Relaxed point defects in Bi2Si2O7 (C2/m)

Each is one defect in a periodic cell, named by the atoms that it adds and removes. Nearby atoms may have rearranged, and its site needn't be the most stable one. Unless it was free, the lattice is the bulk crystal's, which may come from another functional.

B in place of one Si atom (BBi16O56Si15, charge -1), relaxed in r2SCAN:
88
Lattice="5.4396 0 9.297 7.0934 9.2706 0.015 -7.0934 9.2706 -0.015" pbc="T T T"
Bi -0.065 6.377 0.012
Bi -3.588 7.505 0.015
Bi -3.596 11.033 0.024
Bi -0.068 12.165 0.014
Bi 0.008 2.71 0.145
Bi 0.013 15.834 0.145
O 1.666 7.904 1.114
O 1.662 10.627 1.118
O 1.608 1.237 1.185
O -2.076 5.949 1.172
O 5.006 6.015 1.236
O -2.756 9.266 1.186
O 4.323 9.267 1.215
O 5.01 12.53 1.236
O -2.075 12.596 1.172
O 1.614 17.293 1.178
O 0.684 4.624 1.277
O 0.686 13.921 1.277
B -5.861 9.262 1.891
Si 1.287 9.264 1.923
Si 4.674 4.652 2.055
O 6.834 9.256 2.12
Si 4.675 13.891 2.055
O -0.322 9.259 2.227
O 3.079 4.636 2.461
O 3.08 13.899 2.462
Si -1.919 9.265 2.597
Si 5.278 9.265 2.587
Si 1.458 4.657 2.718
Si 1.459 13.886 2.718
O -5.147 9.265 3.243
O -2.293 7.922 3.429
O 2.075 9.265 3.362
O -2.287 10.612 3.424
O 1.064 3.296 3.521
O 5.539 4.628 3.46
O 1.077 6.013 3.53
O 4.886 7.939 3.469
O 4.896 10.597 3.464
O 1.073 12.531 3.529
O 5.54 13.916 3.46
O 1.069 15.247 3.522
Bi 2.668 1.745 4.459
Bi 2.665 16.793 4.47
Bi 2.757 7.474 4.593
Bi 2.76 11.067 4.581
Bi -0.896 6.437 4.721
Bi 6.232 6.442 4.722
Bi -0.897 12.103 4.72
Bi 6.233 12.098 4.722
O 0.851 10.634 5.748
O 4.148 3.31 5.802
O 0.845 7.914 5.754
O 7.876 7.919 5.77
O -3.682 9.275 5.805
O 3.453 9.276 5.849
O 7.88 10.623 5.761
O 4.153 15.226 5.805
O 4.208 5.99 5.865
O 4.2 12.546 5.862
O 6.955 4.602 5.952
O 6.956 13.936 5.951
Si 0.444 9.276 6.551
Si 7.501 9.274 6.592
Si 3.846 4.632 6.694
O -1.188 9.282 6.733
Si 3.845 13.904 6.695
O 5.891 9.279 6.896
O 2.257 4.702 7.118
O 2.255 13.845 7.117
Si -2.777 9.276 7.187
Si 4.285 9.276 7.282
Si 7.732 4.588 7.392
Si 7.733 13.951 7.392
O 1.177 9.275 8.015
O 8.31 9.274 8.015
O 4.011 1.343 8.08
O 4.719 4.59 8.094
O 3.93 7.927 8.111
O 3.927 10.62 8.116
O 4.718 13.944 8.094
O 4.017 17.206 8.076
O 0.229 6.041 8.186
O 7.368 5.953 8.201
O 0.232 12.498 8.188
O 7.37 12.586 8.201
Bi 9.024 7.472 9.247
Bi 9.019 11.068 9.253

B in place of one Si atom (BBi16O56Si15, charge +1), loosely relaxed in r2SCAN:
88
Lattice="5.4396 0 9.297 7.0934 9.2706 0.015 -7.0934 9.2706 -0.015" pbc="T T T"
Bi -3.542 7.478 0.089
Bi 3.559 7.477 0.1
Bi -3.54 11.061 0.083
Bi 3.562 11.058 0.093
O -1.892 3.319 1.038
O -1.885 6.036 1.048
O -1.89 12.503 1.048
O -1.888 15.22 1.038
O 1.301 0.759 1.239
O 0.706 4.71 1.154
O 1.403 7.922 1.224
O 1.413 10.617 1.219
O 0.707 13.832 1.155
O 1.296 17.782 1.239
O -2.785 9.271 1.263
O 4.415 9.273 1.305
Si -2.282 4.675 1.866
Si -2.282 13.865 1.865
O 3.191 4.619 2.084
Si 1.087 9.272 2.084
O 3.191 13.93 2.086
Si 1.611 4.596 2.538
B 8.049 9.274 2.508
Si 1.611 13.944 2.54
O -0.481 9.279 2.578
Si -2.111 9.273 2.755
Si 5.063 9.274 2.812
O 6.694 9.279 2.888
O 1.274 3.149 3.209
O 1.27 15.388 3.215
O -1.528 4.645 3.315
O -1.529 13.892 3.315
O 2.02 9.271 3.447
O 1.3 5.866 3.497
O -2.536 7.905 3.533
O 9.027 9.271 3.532
O -2.539 10.639 3.534
O 1.303 12.671 3.494
O 4.606 7.893 3.554
O 4.602 10.653 3.558
Bi -0.788 6.399 4.569
Bi 6.279 6.475 4.574
Bi -0.79 12.138 4.569
Bi 6.277 12.064 4.575
Bi 2.653 1.798 4.71
Bi 2.673 7.45 4.721
Bi 2.669 11.089 4.725
Bi 2.656 16.743 4.71
O 4.378 3.284 5.722
O 4.377 15.252 5.72
O -0.071 4.62 5.838
O 4.42 6.018 5.824
O 0.649 7.925 5.834
O 0.641 10.608 5.836
O 4.423 12.519 5.823
O -0.072 13.921 5.838
O 7.607 7.924 5.894
O 3.416 9.267 5.921
O 7.606 10.613 5.9
O 10.464 9.27 5.958
Si 4.01 4.624 6.562
Si 4.01 13.913 6.561
Si 0.302 9.264 6.688
O 2.398 4.648 6.823
Si 7.314 9.267 6.76
O 2.398 13.882 6.82
O -1.296 9.257 7.071
Si 0.807 4.642 7.24
Si 0.807 13.898 7.239
O 5.738 9.264 7.284
Si 4.103 9.267 7.395
Si 11.285 9.266 7.378
O 4.8 4.555 8.008
O 4.799 13.984 8.008
O 0.462 5.989 8.084
O 7.603 5.968 8.136
O 1.146 9.266 8.111
O 8.267 9.265 8.122
O 0.457 12.553 8.086
O 7.595 12.575 8.138
O 3.829 1.378 8.171
O 3.672 7.898 8.186
O 3.675 10.639 8.182
O 3.82 17.156 8.172
Bi 5.452 2.866 9.222
Bi 5.538 6.467 9.196
Bi 5.541 12.075 9.198
Bi 5.45 15.675 9.218

B in place of one Si atom (BBi16O56Si15, atomic moments summing to 0.9 μB), loosely relaxed in r2SCAN:
88
Lattice="5.4396 0 9.297 7.0934 9.2706 0.015 -7.0934 9.2706 -0.015" pbc="T T T"
Bi -0.042 12.155 -0.001
Bi 0.007 2.743 0.114
Bi -3.598 7.519 0.057
Bi -3.597 11.021 0.05
Bi 0.007 15.792 0.105
O -2.056 5.949 1.132
O 1.599 7.915 1.123
O 1.611 10.626 1.12
O -2.072 12.596 1.135
O 1.539 1.237 1.188
O 5.089 6.02 1.202
O -2.774 9.272 1.207
O 4.311 9.273 1.239
O 5.074 12.526 1.204
O 1.53 17.307 1.193
O 0.679 4.631 1.262
O 0.679 13.915 1.261
B -5.917 9.275 1.932
Si 4.703 4.663 2.022
Si 1.244 9.273 1.953
Si 4.704 13.887 2.022
O 6.808 9.287 2.22
O -0.356 9.284 2.296
O 3.101 4.717 2.379
O 3.101 13.866 2.38
Si -1.959 9.273 2.632
Si 5.235 9.276 2.629
Si 1.488 4.682 2.691
Si 1.487 13.873 2.692
O -5.138 9.272 3.239
O -1.546 4.655 3.419
O -2.335 7.92 3.446
O 2.066 9.271 3.376
O -2.343 10.624 3.448
O -1.548 13.888 3.419
O 1.138 3.324 3.514
O 1.096 6.034 3.504
O 4.841 7.936 3.489
O 4.829 10.612 3.49
O 1.106 12.517 3.502
O 1.123 15.23 3.513
Bi 2.654 1.739 4.514
Bi 2.652 16.801 4.508
Bi 2.754 7.48 4.609
Bi 2.757 11.057 4.614
Bi -0.879 6.449 4.694
Bi 6.242 6.423 4.698
Bi -0.873 12.092 4.687
Bi 6.246 12.116 4.693
O 4.189 3.284 5.791
O 0.813 7.906 5.777
O 7.827 7.917 5.792
O 0.801 10.621 5.777
O 7.823 10.617 5.797
O 4.179 15.241 5.79
O 6.964 4.589 5.944
O 4.247 5.98 5.865
O 3.434 9.267 5.884
O 10.503 9.268 5.874
O 4.262 12.548 5.865
O 6.96 13.944 5.945
Si 0.42 9.262 6.588
Si 7.459 9.265 6.628
Si 3.877 4.612 6.675
Si 3.88 13.913 6.675
O -1.205 9.248 6.833
O 5.854 9.259 6.985
O 2.284 4.662 7.072
O 2.287 13.84 7.071
Si -2.801 9.262 7.234
Si 4.24 9.267 7.324
Si 7.769 4.587 7.371
Si 7.766 13.942 7.372
O 1.186 9.265 8.042
O 8.302 9.265 8.041
O 3.981 1.335 8.124
O 4.741 4.57 8.083
O 4.741 13.964 8.085
O 3.964 17.192 8.124
O 7.408 5.949 8.191
O 0.303 6.031 8.197
O 3.864 7.917 8.159
O 3.872 10.62 8.156
O 0.292 12.503 8.199
O 7.392 12.586 8.196
Bi 5.398 6.384 9.286
Bi 8.999 7.485 9.289
Bi 9 11.054 9.28

One interstitial B atom (BBi16O56Si16, charge +3), loosely relaxed in r2SCAN:
89
Lattice="5.4396 0 9.297 7.0934 9.2706 0.015 -7.0934 9.2706 -0.015" pbc="T T T"
Bi -3.556 11.074 0.017
Bi -0.035 12.064 0.141
Bi 3.585 11.125 0.188
Bi 0.055 2.88 0.287
Bi 3.469 7.222 0.345
O -1.914 6.129 1.001
O 5.275 6.088 1.089
O 1.658 10.534 1.109
O -5.433 10.559 1.127
O 1.382 17.126 1.099
O 0.709 4.914 1.246
O 1.388 7.861 1.156
O -2.846 9.204 1.24
O 0.763 14.114 1.165
O 4.249 9.148 1.296
O -2.157 12.679 1.339
O 4.803 12.737 1.36
Si -2.397 4.935 2.006
Si 4.75 4.852 2.031
Si 1.173 9.244 1.993
Si 1.163 18.493 1.951
O 3.151 5.321 2.216
O -0.414 9.503 2.319
O 6.68 9.49 2.336
O 3.118 14.589 2.437
Si 1.573 4.938 2.633
Si -2 9.245 2.646
Si 1.518 14.122 2.621
Si 5.104 9.223 2.705
O 1.468 3.47 3.297
O 1.331 12.678 3.298
O -1.535 4.913 3.394
O 2.018 9.202 3.399
O 2.016 18.417 3.36
O 5.503 4.843 3.489
O -2.216 7.861 3.481
O -2.483 10.535 3.532
O 4.606 10.559 3.514
O 1.088 6.132 3.637
O 4.882 7.857 3.558
O 0.995 15.357 3.566
Bi 2.8 16.493 4.308
Bi 6.213 12.151 4.369
Bi 2.684 1.853 4.467
Bi -0.791 12.061 4.5
Bi 2.73 11.074 4.622
Bi 2.704 7.477 4.699
Bi -0.823 6.407 4.881
Bi 6.14 6.367 4.876
O 7.448 10.587 5.543
O 4.349 3.078 5.717
O 4.38 12.426 5.653
O 0.852 7.931 5.84
O 0.476 10.613 5.765
O 4.196 5.778 5.9
O 3.441 9.351 5.899
O -0.131 13.7 5.909
O 6.979 13.684 5.871
O 4.072 15.099 5.862
O 8.391 8.086 6.115
O 10.363 9.52 6.145
Si 0.351 9.257 6.63
Si 7.341 9.379 6.561
Si 3.887 13.672 6.618
Si 3.911 4.358 6.654
O 2.306 4.167 6.968
B 9.4 8.699 6.983
O -1.259 8.904 6.958
O 5.87 8.904 6.977
O 2.306 13.347 6.968
Si 4.261 9.258 7.307
Si 7.796 13.63 7.299
Si 0.726 13.673 7.318
Si 4.366 0.108 7.393
O 8.434 9.514 7.826
O 10.41 8.084 7.85
O 0.419 5.779 8.038
O 1.17 9.35 8.039
O 4.745 13.7 8.026
O 4.728 4.41 8.081
O 7.635 5.83 8.088
O 3.761 7.933 8.099
O 4.138 10.615 8.172
O 7.357 12.351 8.235
O 0.233 12.427 8.284
O 4.262 1.312 8.416
Bi 5.434 6.403 9.055
Bi 5.565 15.636 9.075
Bi 1.907 7.475 9.241
